Relaxed crystal structures

SrBe2CrN4 (P31c), relaxed in r2SCAN:
{"group": "P31c", "cell": {"a": 4.87, "c": 9.374}, "sites": [["Sr", "2b", "1/3", "2/3", 0.75], ["Be", "2a", 0, 0, 0.0099], ["Cr", "2b", "1/3", "2/3", 0.0744], ["Be", "2b", "1/3", "2/3", 0.4369], ["N", "2b", "1/3", "2/3", 0.2562], ["N", "6c", 0.3364, 0.0002, 0.0085]]}

SrMg2CrN4 (I-42m), relaxed in r2SCAN:
{"group": "I-42m", "cell": {"a": 5.371, "c": 7.164}, "sites": [["Cr", "2a", 0, 0, 0], ["Sr", "2b", 0, 0, 0.5], ["Mg", "4d", 0, 0.5, 0.25], ["N", "8i", 0.1874, 0.1874, 0.1404]]}

SrMg2Al2N4 (Cm), relaxed in r2SCAN:
{"group": "Im", "cell": {"a": 8.183, "b": 3.315, "c": 8.168, "beta": 89.29}, "sites": [["Sr", "2a", 0, 0, 0], ["Al", "2a", 0.1849, 0, 0.3574], ["Al", "2a", 0.6234, 0, 0.1909], ["Mg", "2a", 0.8212, 0, 0.6276], ["Mg", "2a", 0.3562, 0, 0.8186], ["N", "2a", 0.4012, 0, 0.2518], ["N", "2a", 0.5995, 0, 0.772], ["N", "2a", 0.7347, 0, 0.3942], ["N", "2a", 0.2004, 0, 0.5888]]}

SrMg3TiN4 (Cm), relaxed in r2SCAN:
{"group": "Im", "cell": {"a": 8.336, "b": 3.439, "c": 8.415, "beta": 88.69}, "sites": [["Sr", "2a", 0, 0, 0], ["Ti", "2a", 0.184, 0, 0.3691], ["Mg", "2a", 0.6279, 0, 0.1853], ["Mg", "2a", 0.8122, 0, 0.634], ["Mg", "2a", 0.347, 0, 0.826], ["N", "2a", 0.3845, 0, 0.2561], ["N", "2a", 0.5945, 0, 0.7905], ["N", "2a", 0.7348, 0, 0.4093], ["N", "2a", 0.2355, 0, 0.5864]]}

SrMgSi2N4 (P-62c), relaxed in r2SCAN:
{"group": "P-62c", "cell": {"a": 5.17, "c": 9.393}, "sites": [["Sr", "2d", "2/3", "1/3", 0.25], ["Mg", "2a", 0, 0, 0], ["Si", "4f", "1/3", "2/3", 0.0698], ["N", "2c", "1/3", "2/3", 0.25], ["N", "6g", 0.3832, 0, 0]]}

SrZnSi2N4 (P-62c), relaxed in r2SCAN:
{"group": "P-62c", "cell": {"a": 5.11, "c": 9.407}, "sites": [["Sr", "2d", "2/3", "1/3", 0.25], ["Zn", "2a", 0, 0, 0], ["Si", "4f", "1/3", "2/3", 0.0709], ["N", "2c", "1/3", "2/3", 0.25], ["N", "6g", 0.3758, 0, 0]]}

SrSiB2N4 (P31c), relaxed in r2SCAN:
{"group": "P31c", "cell": {"a": 4.554, "c": 9.094}, "sites": [["Sr", "2b", "1/3", "2/3", 0.75], ["B", "2a", 0, 0, -0.0091], ["Si", "2b", "1/3", "2/3", 0.0727], ["B", "2b", "1/3", "2/3", 0.4267], ["N", "2b", "1/3", "2/3", 0.2563], ["N", "6c", 0.3299, 0.0176, -0.0073]]}

SrSi3N4 (P31c), relaxed in r2SCAN:
{"group": "P31c", "cell": {"a": 4.9, "c": 9.565}, "sites": [["Sr", "2b", "1/3", "2/3", 0.75], ["Si", "2a", 0, 0, 0.0695], ["Si", "2b", "1/3", "2/3", 0.0705], ["Si", "2b", "1/3", "2/3", 0.4209], ["N", "2b", "1/3", "2/3", 0.2459], ["N", "6c", 0.3424, -0.002, -0.0056]]}

SrZnSi2N4 (P6322), relaxed in r2SCAN:
{"group": "P6_322", "cell": {"a": 5.108, "c": 9.419}, "sites": [["Sr", "2d", "2/3", "1/3", 0.25], ["Zn", "2a", 0, 0, 0], ["Si", "4f", "1/3", "2/3", 0.0709], ["N", "2c", "1/3", "2/3", 0.25], ["N", "6g", 0.3759, 0, 0]]}

SrZnSi2N4 (P21), relaxed in r2SCAN:
{"group": "P2_1", "cell": {"a": 6.743, "b": 5.234, "c": 5.325, "beta": 88.62}, "sites": [["Si", "2a", 0.1252, 0, 0.0663], ["Si", "2a", 0.3711, -0.0098, 0.5689], ["Zn", "2a", 0.6022, -0.0209, 0.0925], ["Sr", "2a", 0.8389, 0.9979, 0.5886], ["N", "2a", 0.093, 0.3172, -0.0287], ["N", "2a", 0.4677, 0.2915, 0.591], ["N", "2a", 0.6662, 0.3727, 0.1173], ["N", "2a", 0.8327, 0.4978, 0.6162]]}
